Relaxed crystal structures

Ba3Nb2O8 (R-3), relaxed in r2SCAN:
{"group": "R-3", "cell": {"a": 6.069, "c": 21.351}, "sites": [["Ba", "3a", 0, 0, 0], ["Ba", "6c", 0, 0, 0.1992], ["Nb", "6c", 0, 0, 0.4057], ["O", "6c", 0, 0, 0.3199], ["O", "18f", 0.8049, 0.1363, 0.4343]]}

Be2Te3O8 (C2/c), relaxed in r2SCAN:
{"group": "C2/c", "cell": {"a": 13.784, "b": 4.54, "c": 12.801, "beta": 105.99}, "sites": [["Be", "8f", 0.2771, 0.0504, 0.1916], ["Te", "4e", 0.5, 0.2457, 0.25], ["Te", "8f", 0.349, 0.0474, 0.4404], ["O", "8f", 0.3914, 0.0024, 0.1872], ["O", "8f", 0.4633, 0.1637, 0.3971], ["O", "8f", 0.262, 0.8993, 0.3045], ["O", "8f", 0.2927, 0.4239, 0.4224]]}

Ra3(AsO4)2 (R-3m), relaxed in r2SCAN:
{"group": "R-3m", "cell": {"a": 5.901, "c": 21.883}, "sites": [["Ra", "3a", 0, 0, 0], ["Ra", "6c", 0, 0, 0.2073], ["As", "6c", 0, 0, 0.4074], ["O", "6c", 0, 0, 0.3303], ["O", "18h", 0.8435, 0.1565, 0.4338]]}

Ra3(AsO4)2 (P-3m1), relaxed in r2SCAN:
{"group": "P-3m1", "cell": {"a": 5.915, "c": 7.772}, "sites": [["Ra", "1a", 0, 0, 0], ["Ra", "2d", "1/3", "2/3", 0.6457], ["As", "2d", "1/3", "2/3", 0.1995], ["O", "2d", "1/3", "2/3", 0.9828], ["O", "6i", 0.1802, 0.8198, 0.283]]}

Ra3(AsO4)2 (P-3), relaxed in r2SCAN:
{"group": "P-3", "cell": {"a": 6.638, "c": 7.678}, "sites": [["Ra", "1a", 0, 0, 0], ["Ra", "2d", "1/3", "2/3", 0.7927], ["As", "2d", "1/3", "2/3", 0.2445], ["O", "2d", "1/3", "2/3", 0.4603], ["O", "6g", 0.2925, 0.4115, 0.1588]]}
